Relaxed structures: Fm-3m Ag(100) on P42/mnm IrO2(110)

5 cells of Ag(100) on 2 of IrO2(110), with [031] along [001]; the film is strained by −2.1% and −2.1% in the plane and +2.9% along its normal. The learned potential PET-MAD placed the film on the substrate, for up to three pairs of terminations. DFT then relaxed up to 6 Å on each side of the interface, with the rest of the substrate held and the rest of the film rigid, and the same atoms of each slab alone.

The interface (Ag30Ir16O32), relaxed in r2SCAN+rVV10:
78
Lattice="6.3177 0 0 0 6.3217 0 0 0 38.4" pbc="T T F"
O 0 0.019 7.2
O 3.158 0.019 7.2
Ir 1.58 0.017 8.348
Ir 4.739 0.017 8.348
O 1.579 1.975 8.313
O 4.738 1.975 8.313
O 1.58 4.38 8.308
O 4.739 4.38 8.308
Ir 0 3.179 8.433
Ir 3.159 3.179 8.433
O 3.158 0.012 9.599
O 6.317 0.012 9.599
O 0 3.142 10.35
O 3.158 3.142 10.35
O 1.579 1.211 11.545
O 4.738 1.211 11.545
Ir 1.579 3.159 11.548
Ir 4.738 3.159 11.548
O 1.58 5.105 11.537
O 4.739 5.105 11.537
Ir 0 6.32 11.543
Ir 3.159 6.32 11.543
O 0 3.161 12.768
O 3.159 3.161 12.768
O 0 0 13.511
O 3.159 0 13.511
O 1.578 1.947 14.721
O 4.738 1.947 14.722
Ir 0 3.159 14.719
Ir 3.158 3.158 14.722
O 1.58 4.37 14.724
O 4.738 4.37 14.723
Ir 1.579 6.32 14.727
Ir 4.739 6.32 14.727
O 0 6.319 15.924
O 3.159 6.318 15.937
O -0.001 3.155 16.659
O 3.158 3.155 16.667
Ir 4.737 3.15 17.87
Ir 1.579 3.157 17.87
O 1.575 1.21 17.956
O 4.738 1.202 17.962
O 1.58 5.104 17.962
O 4.742 5.096 17.957
Ir 0 6.314 17.956
Ir 3.158 6.314 17.963
O 0 3.153 19.093
O 3.158 3.152 19.144
Ag 2.544 1.205 20.582
Ag 3.781 5.091 20.583
Ag 0.004 6.308 20.679
Ag 5.056 2.45 20.881
Ag 1.27 3.842 20.883
Ag 4.409 0.594 22.809
Ag 0.664 1.867 22.832
Ag 3.163 3.147 22.826
Ag 5.662 4.426 22.832
Ag 1.917 5.7 22.809
Ag 2.528 1.247 24.935
Ag 5.056 2.506 24.925
Ag 1.27 3.787 24.925
Ag 3.799 5.046 24.935
Ag 0.004 6.307 24.917
Ag 4.427 0.618 27.019
Ag 0.636 1.882 27.019
Ag 3.164 3.146 27.019
Ag 5.691 4.411 27.019
Ag 1.9 5.675 27.019
Ag 2.527 1.246 29.125
Ag 5.054 2.51 29.125
Ag 1.263 3.775 29.125
Ag 3.79 5.039 29.125
Ag 0 6.303 29.125
Ag 4.421 0.615 31.195
Ag 0.63 1.879 31.195
Ag 3.157 3.143 31.195
Ag 5.684 4.408 31.195
Ag 1.894 5.672 31.195

The strained slab of Fm-3m Ag(100) alone (Ag30), relaxed in r2SCAN+rVV10:
30
Lattice="6.3177 0 0 0 6.3217 0 0 0 24" pbc="T T F"
Ag 2.531 1.248 6.774
Ag 5.058 2.512 6.774
Ag 1.267 3.777 6.774
Ag 3.794 5.041 6.774
Ag 0.004 6.306 6.774
Ag 4.427 0.616 8.845
Ag 0.637 1.88 8.845
Ag 3.164 3.144 8.845
Ag 5.691 4.409 8.845
Ag 1.9 5.673 8.845
Ag 2.534 1.248 10.951
Ag 5.061 2.513 10.951
Ag 1.271 3.777 10.951
Ag 3.798 5.041 10.951
Ag 0.007 6.306 10.951
Ag 4.431 0.617 13.049
Ag 0.641 1.881 13.049
Ag 3.168 3.145 13.049
Ag 5.695 4.41 13.049
Ag 1.904 5.674 13.049
Ag 2.531 1.245 15.156
Ag 5.058 2.51 15.156
Ag 1.267 3.774 15.156
Ag 3.794 5.038 15.156
Ag 0.004 6.303 15.156
Ag 4.425 0.614 17.226
Ag 0.634 1.878 17.226
Ag 3.162 3.142 17.226
Ag 5.688 4.407 17.226
Ag 1.898 5.671 17.226
